Relaxed crystal structures

CoGa4 (Im-3m), relaxed in r2SCAN:
{"group": "Im-3m", "cell": {"a": 5.504}, "sites": [["Co", "2a", 0, 0, 0], ["Ga", "8c", 0.25, 0.25, 0.25]]}
